Relaxed crystal structures

SiTe (Pnma), relaxed in r2SCAN+rVV10:
{"group": "Pnma", "cell": {"a": 11.602, "b": 4.009, "c": 4.603}, "sites": [["Si", "4c", 0.1321, 0.25, 0.0713], ["Te", "4c", 0.3573, 0.25, 0.9606]]}
